Relaxed surfaces of HfCl2 (P63/mmc)

Miller indices refer to the conventional cell with roughly a = 3.3 Å, c = 13.2 Å. A slab's termination, or an adsorbate's site, needn't be the most stable one. Unless it was free, the lattice is the bulk crystal's, which may come from another functional.

A (0001) slab (4 Cl and 2 Hf atoms), relaxed in r2SCAN+D4:
6
Lattice="3.3286 0 0 -1.6643 2.8826 0 0 0 25.0589" pbc="T T F"
Cl 0 1.922 7.5
Hf 1.664 0.961 9.22
Cl 0 1.922 10.941
Cl 1.664 0.961 14.118
Hf 0 1.922 15.839
Cl 1.664 0.961 17.559
